Relaxed structures from a DFT study of the intrinsic stacking fault on (111) in a random zinc-blende Zn0.5Cd0.5Se alloy

They can include metastable forms and reference structures, such as a clean host or a free molecule. Learned potentials proposed many of the starting structures, and made any amorphous part.

The alloy (36 Cd, 72 Se and 36 Zn atoms), relaxed in r2SCAN:
144
Lattice="12.5065 -7.2206 0 0 14.4413 0 -2.0844 1.2034 20.4263" pbc="T T T"
Zn 12.43 -4.834 0.444
Zn 8.389 -4.741 0.382
Zn 6.407 -1.241 0.407
Zn 10.331 -1.234 0.436
Cd 4.146 2.373 0.44
Cd 6.385 6.034 0.397
Zn 10.407 6.125 0.39
Zn 8.349 2.314 0.474
Cd 12.422 2.419 0.515
Cd 1.999 5.931 0.471
Cd 4.283 9.728 0.501
Cd 2.013 13.271 0.491
Se 8.23 -4.734 2.854
Se 6.377 -1.261 2.889
Se 10.412 -1.112 2.916
Se 8.342 2.222 2.94
Se 0.069 2.331 2.945
Se 10.545 6.088 2.857
Se 6.282 6.037 3.02
Se 3.997 2.483 3.074
Se 1.931 5.924 3.106
Se 0.14 9.501 3.149
Se 1.931 13.166 3.122
Se 4.176 9.81 3.154
Cd 10.42 -3.599 3.828
Zn 6.298 -3.549 3.811
Cd 4.183 -0.053 3.776
Zn 8.356 -0.093 3.792
Cd 10.448 3.604 3.805
Zn -0.027 0.026 3.85
Zn 1.978 3.602 3.907
Cd 6.26 3.558 3.883
Zn -0.059 7.147 3.855
Cd 4.103 7.244 3.865
Cd 8.425 7.275 3.884
Zn 2.059 10.842 3.905
Se 6.407 -3.573 6.277
Se 8.32 -0.165 6.262
Se -0.086 7.036 6.319
Se 1.937 10.895 6.349
Se -0.147 14.441 6.333
Se 4.155 0.036 6.406
Se 2.036 3.732 6.378
Se 10.419 -3.644 6.489
Se 6.288 3.725 6.519
Se 10.386 3.713 6.456
Se 4.186 7.079 6.502
Se 8.503 7.155 6.523
Zn 8.38 -2.435 7.237
Cd 10.369 1.191 7.243
Cd 2.003 8.387 7.186
Cd 4.19 11.985 7.218
Zn -0.065 12.108 7.157
Zn 10.436 -5.982 7.292
Cd 1.995 1.244 7.268
Cd 6.314 1.204 7.324
Zn 4.148 4.739 7.252
Zn -0.047 4.759 7.256
Zn 8.358 4.821 7.306
Cd 6.316 8.416 7.262
Se 0.047 12.085 9.612
Se 8.301 -2.375 9.74
Se 4.173 4.603 9.718
Se -0.146 4.783 9.74
Se 10.415 -5.832 9.76
Se 8.369 4.631 9.755
Se 2.111 8.423 9.812
Se 4.285 -2.34 9.852
Se 10.276 1.116 9.892
Se 2.052 1.372 9.914
Se 6.416 8.449 9.895
Se 6.24 1.139 9.967
Zn 8.37 -4.696 10.611
Zn 10.346 -1.254 10.572
Zn -0.046 2.471 10.624
Cd 2.077 5.926 10.626
Cd 10.425 6.089 10.561
Zn 6.295 -1.229 10.674
Cd 2.105 -1.135 10.741
Zn 4.191 2.339 10.696
Zn 8.275 2.336 10.665
Cd 6.257 5.922 10.678
Cd -0.055 9.653 10.651
Cd 4.24 9.64 10.787
Se 10.432 -1.177 13.031
Se 8.188 -4.694 13.084
Se 6.115 -1.319 13.147
Se -0.006 2.334 13.089
Se 8.248 2.476 13.117
Se 4.277 2.275 13.176
Se 10.533 6.16 13.197
Se 6.16 5.903 13.329
Se 2.285 6.072 13.26
Se 0.188 9.773 13.287
Se 2.095 -1.165 13.396
Se 4.193 9.626 13.424
Cd 8.253 -0.025 14.006
Zn 0.031 0.062 14.049
Zn 6.224 3.528 14.035
Cd 2.131 3.56 14.05
Cd 10.422 3.669 14.025
Cd 0.06 7.243 14.026
Cd 8.302 7.286 14.047
Zn 6.224 -3.594 14.094
Cd 10.391 -3.612 14.06
Zn 4.204 -0.044 14.051
Zn 4.256 7.251 14.142
Zn 2.199 10.913 14.143
Se 4.291 -0.063 16.536
Se -0.159 0.175 16.511
Se 6.269 3.393 16.499
Se 6.318 -3.579 16.591
Se 10.391 3.603 16.643
Se 4.382 7.294 16.598
Se 2.266 10.95 16.592
Se 10.348 -3.563 16.71
Se 8.201 -0.143 16.657
Se 1.95 3.663 16.681
Se 0.014 7.071 16.665
Se 8.345 7.386 16.691
Zn 4.315 -2.374 17.411
Cd 4.221 4.783 17.425
Cd 2.147 8.441 17.444
Cd 0.038 12.133 17.38
Zn 10.368 -5.904 17.479
Zn 8.304 -2.435 17.547
Cd 2.118 1.145 17.466
Zn 6.253 1.116 17.469
Cd 10.361 1.113 17.473
Zn -0.098 4.759 17.486
Cd 8.244 4.86 17.515
Zn 6.332 8.553 17.459
Se 4.354 -2.33 19.902
Se -0.153 4.675 19.941
Se 6.385 8.589 19.938
Se 10.313 -5.931 19.954
Se 8.346 -2.381 20.046
Se 6.282 1.203 19.967
Se -0.016 12.019 20.007
Se 2.238 1.051 20.104
Se 10.237 1.137 20.09
Se 4.298 4.714 20.065
Se 2.071 8.424 20.078
Se 8.169 4.932 20.162

The alloy (36 Cd, 72 Se and 36 Zn atoms), relaxed in r2SCAN:
144
Lattice="12.5065 -7.2206 0 0 14.4413 0 0 -2.4069 20.4332" pbc="T T T"
Zn 8.448 -4.823 0.375
Zn 12.442 -4.826 0.403
Cd 6.278 -1.256 0.409
Zn 10.4 -1.273 0.423
Cd 4.06 2.341 0.43
Cd 8.431 2.367 0.408
Zn 10.474 6.121 0.406
Zn 1.999 -1.209 0.518
Zn 12.495 2.497 0.479
Cd 2.011 5.985 0.508
Cd 6.353 6.106 0.512
Cd 4.16 9.69 0.451
Se 8.432 -4.852 2.862
Se 12.502 -4.697 2.886
Se 10.394 -1.371 2.902
Se 10.312 6.125 2.878
Se 0.122 9.686 2.93
Se 2.141 -1.267 3
Se 6.091 -1.129 3.042
Se 8.35 2.41 3.027
Se 4.003 2.323 3.075
Se 2.224 5.886 3.14
Se 4.031 9.563 3.094
Se 6.257 6.194 3.162
Zn 10.425 -3.687 3.748
Cd 12.496 -7.17 3.845
Cd 6.26 -3.649 3.8
Cd 0.009 7.182 3.806
Zn 8.368 7.305 3.807
Cd 8.331 -0.06 3.913
Zn 4.075 0.005 3.889
Zn 2.026 3.54 3.861
Cd 6.172 3.626 3.863
Cd 10.487 3.677 3.877
Zn 4.142 7.242 3.889
Zn 2.074 10.852 3.865
Se 10.403 -3.773 6.231
Se 1.997 3.427 6.32
Se 4.016 7.29 6.336
Se 8.483 7.269 6.275
Se 1.946 10.832 6.346
Se 6.238 -3.568 6.421
Se 4.131 0.131 6.367
Se 12.5 -7.245 6.5
Se 8.371 0.111 6.537
Se 12.468 0.094 6.458
Se 6.272 3.469 6.5
Se 10.581 3.548 6.521
Zn 10.457 -6.035 7.234
Cd 12.445 -2.427 7.245
Cd 4.09 4.782 7.174
Cd 6.265 8.377 7.22
Zn 2.016 8.496 7.156
Cd 4.08 -2.351 7.277
Cd 8.409 -2.413 7.329
Zn 2.045 1.149 7.253
Zn 6.232 1.133 7.264
Zn 10.445 1.214 7.304
Cd 8.398 4.816 7.261
Zn 0.011 12.071 7.284
Se 2.13 8.476 9.61
Se 10.381 -5.981 9.738
Se 6.258 0.997 9.73
Se 1.943 1.173 9.736
Se 10.451 1.02 9.753
Se 4.198 4.815 9.8
Se 12.499 5.002 9.754
Se 12.354 -2.499 9.894
Se 4.14 -2.231 9.921
Se 8.496 4.845 9.895
Se 6.37 8.497 9.854
Se 8.326 -2.471 9.973
Zn 12.432 -4.871 10.569
Zn 2.036 -1.138 10.623
Cd 4.159 2.323 10.629
Cd 12.505 2.481 10.551
Cd 2.029 6.04 10.635
Zn 10.454 6.136 10.607
Zn 8.38 -4.837 10.685
Zn 6.281 -1.269 10.708
Zn 10.358 -1.271 10.673
Cd 8.347 2.318 10.681
Cd 4.188 9.7 10.738
Cd 6.319 6.036 10.788
Se 0.02 2.407 13.027
Se 2.079 -1.286 13.086
Se 10.332 -1.132 13.126
Se 10.276 6.135 13.081
Se 8.208 -4.927 13.158
Se 6.371 -1.341 13.191
Se 0.102 9.755 13.186
Se 8.257 2.294 13.333
Se 4.365 2.466 13.262
Se 2.283 6.151 13.268
Se 6.271 6.021 13.424
Se 4.18 9.664 13.393
Cd 10.364 -3.637 13.995
Cd 4.217 -0.05 14.035
Cd 2.133 3.631 14.034
Cd 0.017 7.262 14.013
Zn 2.103 10.877 14.027
Cd 12.48 -7.245 14.08
Zn 6.288 -3.664 14.065
Zn 8.31 -0.076 14.06
Zn 6.347 3.642 14.123
Cd 10.398 3.682 14.061
Zn 8.31 7.231 14.087
Zn 4.273 7.306 14.15
Se 8.355 -0.205 16.529
Se 1.9 10.975 16.485
Se 10.341 -3.757 16.646
Se 6.371 -3.698 16.555
Se 6.479 3.686 16.575
Se 0.009 7.18 16.629
Se 8.406 7.236 16.581
Se 4.321 7.343 16.601
Se 12.449 -7.209 16.73
Se 4.031 0.055 16.666
Se 2.074 3.467 16.672
Se 10.454 3.788 16.708
Cd 4.165 -2.475 17.401
Zn 8.368 -2.524 17.412
Cd 6.284 1.194 17.435
Cd 4.238 4.814 17.398
Zn 6.395 8.41 17.418
Zn 10.398 -6.06 17.509
Zn 1.99 1.155 17.485
Cd 10.387 1.248 17.47
Zn 8.422 4.928 17.463
Cd 2.106 8.53 17.451
Cd 12.455 -2.488 17.588
Zn 12.487 4.899 17.554
Se 8.455 -2.504 19.888
Se 1.902 1.139 19.938
Se 8.5 4.902 19.943
Se 6.42 8.302 19.904
Se 10.445 -6.017 19.995
Se 4.021 -2.568 20.034
Se 4.148 4.802 20.026
Se 0.023 -2.371 20.057
Se 6.24 1.199 20.071
Se 10.544 1.356 20.113
Se 1.965 8.522 20.094
Se 12.352 -2.295 20.217

The alloy (36 Cd, 72 Se and 36 Zn atoms), relaxed in r2SCAN:
144
Lattice="12.5065 -7.2206 0 0 14.4413 0 2.0844 1.2034 20.4395" pbc="T T T"
Cd 10.504 6.063 0.333
Cd 8.388 -4.737 0.448
Cd 6.24 -1.199 0.422
Zn 10.505 -1.235 0.411
Zn 0.048 2.471 0.386
Cd 6.18 5.976 0.442
Zn 2.067 -1.12 0.451
Cd 8.317 2.331 0.466
Zn 4.088 2.393 0.49
Zn 12.522 2.362 0.503
Zn 2.031 5.983 0.48
Cd 4.128 9.648 0.467
Se 12.392 -4.728 2.86
Se 10.505 -1.252 2.895
Se 2.087 6.113 2.949
Se 2.187 13.304 2.906
Se 4.231 2.336 2.981
Se 12.51 2.251 2.968
Se 10.421 6.054 2.967
Se 6.105 -1.287 3.066
Se 8.168 2.465 3.092
Se 6.108 5.936 3.082
Se 4.32 9.506 3.107
Se 8.326 9.803 3.105
Zn 10.443 -3.55 3.789
Cd 8.322 -0.065 3.82
Zn 12.508 -0.084 3.772
Zn 4.151 0.014 3.839
Cd 2.071 3.622 3.848
Cd 2.129 10.814 3.824
Zn 6.152 3.613 3.896
Cd 10.417 3.589 3.875
Zn 4.128 7.159 3.854
Cd 8.266 7.254 3.873
Cd 12.554 7.277 3.884
Zn 6.229 10.846 3.888
Se 10.564 -3.579 6.262
Se 12.479 -0.169 6.251
Se 4.029 -0.002 6.327
Se 4.089 7.046 6.316
Se 6.108 10.902 6.331
Se 8.314 0.036 6.437
Se 6.21 3.746 6.372
Se 2.075 3.578 6.503
Se 10.457 3.733 6.513
Se 8.363 7.085 6.503
Se 12.666 7.154 6.522
Se 2.056 10.928 6.47
Cd 8.359 -2.463 7.225
Zn 12.534 -2.437 7.235
Zn 4.123 4.764 7.249
Cd 2.022 8.401 7.239
Cd 6.179 8.397 7.175
Zn 4.109 12.111 7.16
Zn 2.099 1.233 7.284
Cd 10.486 1.213 7.319
Cd 6.154 1.261 7.273
Zn 8.321 4.745 7.256
Zn 12.529 4.82 7.305
Cd 10.49 8.423 7.281
Se 4.216 12.088 9.613
Se 12.461 -2.381 9.741
Se 8.348 4.608 9.721
Se 4.021 4.779 9.732
Se 2.074 1.383 9.756
Se 12.536 4.63 9.754
Se 6.287 8.428 9.799
Se 8.456 -2.341 9.857
Se 6.221 1.379 9.917
Se 1.929 8.329 9.888
Se 10.585 8.452 9.912
Se 10.409 1.14 9.966
Zn 12.544 -4.699 10.628
Zn 4.116 2.466 10.621
Cd 6.242 5.93 10.604
Zn 2.005 5.958 10.561
Cd 4.11 9.646 10.624
Cd 2.083 13.308 10.567
Zn 10.463 -1.226 10.684
Cd 6.277 -1.131 10.736
Zn 8.364 2.342 10.697
Zn 12.44 2.339 10.67
Cd 10.433 5.923 10.692
Cd 8.405 9.644 10.8
Se 2.097 6.026 13.018
Se 12.377 -4.693 13.107
Se 4.158 2.312 13.083
Se 12.419 2.49 13.122
Se 10.29 -1.311 13.158
Se 8.452 2.278 13.179
Se 6.454 6.075 13.235
Se 2.188 13.373 13.202
Se 10.346 5.91 13.344
Se 4.366 9.751 13.256
Se 6.273 -1.172 13.39
Se 8.361 9.633 13.435
Zn 4.205 0.036 14.042
Cd 12.442 -0.014 13.988
Cd 6.288 3.564 14.009
Cd 4.223 7.227 14.017
Cd 2.112 10.874 14.01
Zn 10.402 -3.593 14.095
Zn 8.372 -0.039 14.061
Zn 10.39 3.535 14.055
Cd 2.08 3.608 14.093
Zn 8.422 7.25 14.121
Cd 12.485 7.294 14.097
Zn 6.347 10.908 14.141
Se 8.447 -0.058 16.549
Se 4.022 0.126 16.502
Se 10.426 3.398 16.523
Se 10.492 -3.58 16.592
Se 12.419 -0.126 16.637
Se 6.088 3.672 16.636
Se 8.531 7.281 16.572
Se 2.111 10.791 16.626
Se 6.384 10.939 16.59
Se 2.072 3.665 16.744
Se 4.165 7.055 16.653
Se 12.539 7.399 16.749
Zn 8.449 -2.399 17.361
Zn 10.449 1.09 17.443
Cd 6.261 1.175 17.444
Cd 8.342 4.778 17.412
Cd 6.295 8.42 17.414
Zn 10.467 8.537 17.444
Zn 12.505 -2.429 17.489
Zn 2.103 1.318 17.496
Cd 12.468 4.829 17.453
Cd 4.193 12.127 17.515
Zn 4.119 4.789 17.591
Cd 2.052 8.336 17.555
Se 8.322 -2.421 19.825
Se 10.57 1.074 19.927
Se 10.385 8.442 19.906
Se 12.66 -2.341 19.962
Se 2.236 1.35 19.97
Se 8.193 4.679 20.046
Se 6.07 8.368 20.043
Se 6.142 1.276 20.087
Se 12.612 4.718 20.093
Se 4.179 4.842 20.087
Se 2.109 8.423 20.187
Se 4.026 12.158 20.166

The alloy (36 Cd, 72 Se and 36 Zn atoms), relaxed in r2SCAN:
144
Lattice="12.5065 -7.2206 0 0 14.4413 0 0 -2.4069 20.4335" pbc="T T T"
Zn 8.443 -2.413 0.339
Zn 10.46 -5.999 0.371
Cd 6.28 1.132 0.406
Zn 10.42 1.133 0.408
Zn 1.989 1.208 0.432
Cd 6.346 8.491 0.434
Zn 0.012 12.061 0.434
Zn 12.427 -2.537 0.468
Cd 4.169 -2.357 0.498
Cd 4.052 4.784 0.488
Cd 8.448 4.875 0.471
Cd 2.017 8.454 0.484
Se 8.459 -2.51 2.822
Se 10.311 -6.009 2.861
Se 10.398 1.183 2.856
Se 2.157 1.273 2.912
Se 0.132 12.017 2.902
Se 12.472 -2.596 2.951
Se 6.123 1.106 3.039
Se 4.057 -2.309 3.141
Se 3.963 4.901 3.134
Se 8.337 4.943 3.104
Se 6.237 8.275 3.078
Se 2.189 8.541 3.115
Zn 10.409 -3.713 3.745
Cd 12.495 -7.169 3.84
Cd 6.263 -3.622 3.802
Zn 2.012 3.551 3.827
Cd 0.023 7.157 3.801
Zn 8.358 7.276 3.848
Cd 8.325 -0.083 3.87
Zn 4.08 0.051 3.88
Cd 6.171 3.615 3.861
Cd 10.492 3.613 3.875
Zn 4.131 7.254 3.88
Zn 2.072 10.879 3.899
Se 10.393 -3.775 6.234
Se 2.002 3.437 6.296
Se 4.028 7.304 6.331
Se 8.478 7.275 6.312
Se 6.228 -3.527 6.425
Se 4.119 0.173 6.361
Se 1.939 10.839 6.376
Se 12.491 -7.244 6.499
Se 8.371 0.115 6.499
Se 12.482 0.074 6.456
Se 6.285 3.477 6.5
Se 10.589 3.523 6.521
Cd 12.446 -2.444 7.248
Cd 4.096 4.79 7.155
Cd 6.264 8.414 7.22
Zn 2.021 8.492 7.161
Zn 10.456 -6.029 7.25
Cd 8.412 -2.398 7.331
Cd 4.067 -2.311 7.271
Zn 6.237 1.142 7.252
Zn 2.027 1.167 7.252
Zn 10.453 1.19 7.295
Cd 8.418 4.811 7.262
Zn 0 12.073 7.294
Se 2.13 8.471 9.615
Se 6.265 0.998 9.715
Se 10.452 1.01 9.745
Se 1.936 1.178 9.734
Se 10.381 -5.98 9.753
Se 4.198 4.819 9.784
Se 12.491 5.002 9.763
Se 12.357 -2.503 9.897
Se 4.135 -2.221 9.917
Se 8.503 4.842 9.898
Se 6.365 8.507 9.854
Se 8.325 -2.466 9.971
Zn 12.431 -4.869 10.585
Zn 2.031 -1.133 10.621
Cd 4.162 2.326 10.603
Cd 12.502 2.477 10.55
Cd 2.033 6.036 10.642
Zn 10.452 6.138 10.626
Zn 8.376 -4.832 10.685
Zn 6.278 -1.263 10.701
Zn 10.36 -1.275 10.674
Cd 8.352 2.314 10.675
Cd 4.183 9.71 10.735
Cd 6.32 6.038 10.769
Se 0.018 2.412 13.043
Se 2.075 -1.28 13.084
Se 10.331 -1.133 13.125
Se 10.278 6.138 13.102
Se 8.203 -4.919 13.157
Se 6.364 -1.327 13.183
Se 4.37 2.474 13.235
Se 0.105 9.748 13.186
Se 8.261 2.294 13.326
Se 2.289 6.148 13.276
Se 6.278 6.025 13.406
Se 4.18 9.672 13.391
Cd 10.355 -3.634 14.005
Cd 4.209 -0.033 14.025
Cd 2.143 3.625 14.037
Cd 0.018 7.254 14.016
Zn 2.103 10.883 14.026
Cd 12.485 -7.239 14.099
Zn 6.286 -3.647 14.057
Zn 8.308 -0.075 14.053
Zn 6.348 3.646 14.106
Cd 10.403 3.675 14.063
Zn 8.304 7.241 14.091
Zn 4.287 7.309 14.138
Se 6.368 -3.663 16.546
Se 8.349 -0.206 16.522
Se 1.905 10.979 16.483
Se 6.474 3.685 16.555
Se 0.005 7.147 16.632
Se 4.347 7.343 16.59
Se 8.389 7.251 16.588
Se 10.319 -3.764 16.654
Se 4.026 0.081 16.654
Se 2.096 3.443 16.676
Se 10.453 3.757 16.712
Se 12.456 -7.216 16.752
Zn 8.362 -2.506 17.439
Cd 4.166 -2.445 17.387
Cd 6.286 1.196 17.427
Cd 4.241 4.818 17.393
Zn 8.419 4.928 17.419
Cd 2.116 8.512 17.383
Zn 6.387 8.462 17.423
Zn 10.399 -6.07 17.504
Zn 1.994 1.145 17.536
Cd 10.382 1.219 17.483
Cd 12.464 -2.532 17.563
Zn 12.477 4.884 17.552
Se 6.379 -5.874 19.91
Se 8.457 -2.482 19.922
Se 8.492 4.906 19.881
Se 10.426 -6.067 19.984
Se 4.005 -2.309 20.013
Se 1.907 1.117 20.004
Se 12.487 4.799 20.046
Se 4.177 4.85 20.018
Se 1.993 8.514 20.015
Se 10.565 1.096 20.121
Se 6.277 1.237 20.06
Se 12.402 -2.575 20.194

The alloy (36 Cd, 72 Se and 36 Zn atoms), relaxed in r2SCAN:
144
Lattice="12.5065 -7.2206 0 0 14.4413 0 2.0844 1.2034 20.4389" pbc="T T T"
Zn 10.484 -5.976 0.376
Zn 12.409 -2.489 0.429
Cd 4.211 -2.353 0.439
Zn 8.408 -2.426 0.375
Zn 10.44 1.111 0.442
Zn 1.996 1.19 0.407
Cd 4.088 4.772 0.445
Cd 8.409 4.841 0.422
Zn 12.486 4.848 0.395
Cd 6.268 1.18 0.488
Cd 2.001 8.405 0.523
Cd 6.319 8.519 0.455
Se 12.504 4.82 2.847
Se 8.314 -2.567 2.874
Se 12.392 -2.414 2.904
Se 10.522 1.088 2.909
Se 2.202 1.171 2.874
Se 10.42 8.535 2.863
Se 8.2 4.747 3.049
Se 6.136 1.31 3.133
Se 4.242 4.885 3.085
Se 6.074 8.526 3.102
Se 4.3 12.152 3.075
Se 2.052 8.264 3.161
Zn 10.402 -3.599 3.739
Cd 8.308 -0.07 3.776
Zn 12.473 -0.119 3.813
Cd 10.416 3.56 3.847
Cd 8.296 7.264 3.835
Cd 12.534 7.256 3.846
Cd 2.125 10.834 3.845
Zn 6.251 10.874 3.833
Zn 4.156 0.046 3.871
Cd 2.056 3.621 3.876
Zn 6.189 3.656 3.934
Zn 4.137 7.19 3.904
Se 10.544 -3.587 6.228
Se 12.469 -0.182 6.29
Se 6.129 10.929 6.289
Se 4.019 0.007 6.355
Se 8.304 0.054 6.401
Se 6.225 3.769 6.403
Se 4.123 7.061 6.364
Se 2.069 3.581 6.529
Se 10.465 3.729 6.488
Se 8.388 7.095 6.472
Se 12.662 7.145 6.493
Se 2.067 10.923 6.492
Zn 12.512 -2.454 7.242
Cd 8.368 -2.439 7.214
Cd 2.027 8.39 7.249
Cd 6.225 8.433 7.162
Zn 4.125 12.111 7.159
Zn 2.08 1.232 7.291
Cd 10.469 1.214 7.32
Cd 6.153 1.272 7.273
Zn 4.124 4.772 7.271
Zn 8.343 4.761 7.253
Zn 12.532 4.817 7.296
Cd 10.502 8.429 7.274
Se 4.231 12.08 9.613
Se 12.457 -2.386 9.749
Se 8.358 4.616 9.716
Se 12.537 4.627 9.746
Se 8.456 -2.328 9.845
Se 2.069 1.377 9.761
Se 4.02 4.782 9.752
Se 6.297 8.436 9.788
Se 6.221 1.385 9.919
Se 1.935 8.326 9.902
Se 10.59 8.453 9.903
Se 10.405 1.144 9.964
Zn 12.543 -4.702 10.633
Zn 4.112 2.466 10.624
Cd 6.25 5.939 10.598
Zn 2 5.957 10.582
Cd 4.12 9.641 10.636
Cd 2.091 13.296 10.553
Zn 10.463 -1.222 10.682
Cd 6.279 -1.123 10.741
Zn 12.443 2.335 10.666
Zn 8.363 2.351 10.697
Cd 10.441 5.926 10.69
Cd 8.413 9.654 10.782
Se 2.091 6.022 13.044
Se 12.366 -4.702 13.108
Se 4.149 2.318 13.087
Se 12.418 2.474 13.119
Se 10.283 -1.314 13.154
Se 8.445 2.284 13.178
Se 6.46 6.087 13.231
Se 2.187 13.363 13.19
Se 10.344 5.901 13.339
Se 4.372 9.753 13.271
Se 6.267 -1.16 13.395
Se 8.36 9.639 13.415
Zn 4.188 0.043 14.041
Cd 12.427 -0.024 14.01
Zn 10.397 3.524 14.048
Cd 6.281 3.576 14.005
Cd 4.227 7.226 14.029
Cd 2.105 10.867 14.008
Zn 10.394 -3.595 14.092
Zn 8.374 -0.033 14.057
Cd 2.061 3.595 14.105
Zn 8.434 7.262 14.112
Cd 12.484 7.28 14.083
Zn 6.361 10.919 14.14
Se 8.458 -0.045 16.546
Se 3.995 0.138 16.501
Se 10.44 3.387 16.516
Se 10.48 -3.589 16.588
Se 6.085 3.692 16.632
Se 8.559 7.308 16.562
Se 2.097 10.785 16.624
Se 6.424 10.959 16.591
Se 12.383 -0.147 16.661
Se 4.183 7.054 16.669
Se 12.527 7.367 16.733
Se 2.027 3.626 16.759
Cd 8.36 4.795 17.348
Zn 8.478 -2.371 17.389
Cd 6.26 1.176 17.383
Cd 6.321 8.436 17.396
Cd 4.206 12.12 17.442
Zn 12.473 -2.451 17.514
Zn 10.437 1.105 17.49
Zn 2.054 1.28 17.538
Cd 12.457 4.82 17.486
Cd 2.038 8.317 17.502
Zn 10.499 8.541 17.463
Zn 4.07 4.764 17.554
Se 8.477 -2.274 19.864
Se 10.57 8.526 19.939
Se 12.492 -2.437 19.994
Se 10.521 1.132 19.991
Se 2.065 1.194 20.023
Se 6.118 1.318 20.009
Se 3.985 4.734 20.027
Se 8.353 4.826 19.97
Se 6.258 8.465 20.022
Se 14.479 1.053 20.126
Se 12.632 4.681 20.122
Se 4.079 12.101 20.08

The alloy (36 Cd, 72 Se and 36 Zn atoms), relaxed in r2SCAN:
144
Lattice="12.5065 -7.2206 0 0 14.4413 0 -2.0844 1.2034 20.4283" pbc="T T T"
Zn 10.505 -5.997 0.36
Zn 8.401 -2.386 0.364
Cd 6.324 1.156 0.425
Cd 4.056 4.751 0.411
Cd 8.442 4.869 0.383
Cd 6.364 8.541 0.428
Zn 12.435 -2.484 0.454
Cd 4.197 -2.402 0.474
Zn 10.419 1.098 0.496
Zn 1.934 1.226 0.467
Cd 1.976 8.451 0.524
Zn 0.01 12.089 0.464
Se 10.547 -6.051 2.837
Se 8.232 -2.394 2.857
Se 0.071 4.858 2.927
Se 0.119 12.151 2.939
Se 10.383 1.024 2.977
Se 1.941 1.304 2.956
Se 4.019 4.713 3.046
Se 8.342 4.819 3.001
Se 6.38 1.084 3.056
Se 6.268 8.551 3.069
Se 4.157 11.858 3.109
Se 1.885 8.508 3.163
Cd 10.406 -3.591 3.822
Zn 8.359 -0.13 3.828
Zn -0.005 0.034 3.805
Cd 4.092 -0.022 3.772
Cd 10.508 3.56 3.81
Zn -0.075 7.151 3.818
Zn 6.292 -3.568 3.855
Zn 1.987 3.623 3.867
Cd 6.228 3.568 3.916
Cd 4.106 7.226 3.856
Cd 8.419 7.267 3.922
Zn 2.022 10.872 3.851
Se 6.398 -3.563 6.318
Se 8.333 -0.185 6.299
Se 2.036 3.755 6.348
Se -0.076 7.034 6.29
Se 1.922 10.922 6.304
Se -0.144 14.44 6.3
Se 4.109 0.079 6.404
Se 10.41 -3.647 6.485
Se 6.281 3.73 6.543
Se 10.413 3.683 6.464
Se 4.203 7.083 6.497
Se 8.505 7.144 6.554
Cd 2.014 8.406 7.132
Zn -0.051 4.762 7.238
Cd 4.168 12.021 7.193
Zn -0.063 12.118 7.159
Zn 10.445 -5.986 7.282
Zn 8.381 -2.446 7.277
Cd 6.305 1.195 7.304
Cd 10.389 1.167 7.267
Cd 1.956 1.28 7.281
Zn 4.14 4.75 7.261
Zn 8.377 4.8 7.299
Cd 6.323 8.421 7.284
Se 0.051 12.095 9.611
Se 4.167 4.613 9.723
Se -0.146 4.786 9.725
Se 10.418 -5.832 9.753
Se 8.301 -2.381 9.771
Se 4.281 -2.327 9.833
Se 8.376 4.622 9.752
Se 2.115 8.435 9.766
Se 10.281 1.108 9.91
Se 2.047 1.387 9.921
Se 6.416 8.449 9.915
Se 6.236 1.14 9.955
Zn 8.376 -4.706 10.63
Zn 10.354 -1.262 10.586
Zn -0.054 2.479 10.626
Cd 2.068 5.948 10.608
Cd 10.422 6.091 10.559
Cd -0.043 9.656 10.633
Zn 6.287 -1.222 10.679
Cd 2.11 -1.124 10.738
Zn 4.195 2.346 10.693
Zn 8.271 2.331 10.663
Cd 6.266 5.916 10.676
Cd 4.231 9.654 10.767
Se 10.448 -1.198 13.046
Se 8.197 -4.707 13.104
Se -0.015 2.329 13.087
Se 8.248 2.471 13.115
Se 6.11 -1.308 13.152
Se 4.283 2.286 13.176
Se 2.284 6.082 13.241
Se 10.534 6.147 13.194
Se 6.169 5.904 13.328
Se 0.206 9.758 13.269
Se 2.101 -1.162 13.392
Se 4.191 9.64 13.405
Cd 8.269 -0.033 13.992
Zn 0.032 0.053 14.035
Zn 6.232 3.534 14.046
Cd 2.122 3.568 14.021
Cd 10.439 3.647 13.997
Cd 0.064 7.24 14.048
Zn 6.226 -3.591 14.081
Cd 10.394 -3.627 14.099
Zn 4.198 -0.027 14.061
Zn 4.258 7.265 14.108
Cd 8.313 7.272 14.075
Zn 2.196 10.917 14.142
Se -0.157 0.153 16.494
Se 6.282 3.406 16.513
Se 6.312 -3.576 16.577
Se 8.227 -0.158 16.642
Se 4.269 -0.026 16.551
Se 10.431 3.552 16.614
Se 4.377 7.316 16.559
Se 2.255 10.956 16.593
Se 1.926 3.678 16.65
Se 0.018 7.063 16.687
Se 8.361 7.35 16.724
Se 10.351 -3.601 16.75
Zn 4.308 -2.357 17.373
Zn 6.281 1.108 17.432
Cd 4.197 4.804 17.355
Cd 2.152 8.444 17.445
Zn 6.334 8.546 17.421
Cd 0.028 12.127 17.402
Zn 10.395 -5.952 17.517
Zn 8.303 -2.449 17.535
Cd 10.367 1.093 17.522
Cd 2.077 1.178 17.478
Zn -0.106 4.755 17.518
Cd 8.31 4.812 17.522
Se 4.309 -2.249 19.846
Se 6.389 1.135 19.916
Se 6.419 8.54 19.885
Se 8.328 -2.431 20.027
Se -0.204 4.725 19.982
Se 4.195 4.836 19.982
Se 10.411 8.401 20
Se -0.105 12.123 20.037
Se 10.3 1.06 20.148
Se 1.92 1.315 20.117
Se 2.088 8.481 20.079
Se 8.504 4.675 20.167
